Relaxed surfaces of BeGeAs2 (Pmc21)

Miller indices refer to the conventional cell with roughly a = 3.8 Å, b = 6.6 Å, c = 6.3 Å. A slab's termination, or an adsorbate's site, needn't be the most stable one. Unless it was free, the lattice is the bulk crystal's, which may come from another functional.

A (010) slab (8 As, 4 Be and 4 Ge atoms), relaxed in r2SCAN:
16
Lattice="3.8198 0 0 0 6.2996 0 0 0 25.0927" pbc="T T F"
As 0 4.006 6.845
Be 0 6.087 7.538
As 1.91 0.764 8.019
Ge 1.91 3.234 8.133
Ge 1.91 0.004 10.363
As 1.91 3.868 10.488
Be 0 3.184 11.43
As 0 0.913 11.569
As 0 4.063 13.524
Be 0 0.034 13.663
As 1.91 0.718 14.604
Ge 1.91 3.154 14.73
Ge 1.91 0.085 16.96
As 1.91 3.914 17.074
Be 0 2.937 17.555
As 0 0.856 18.248
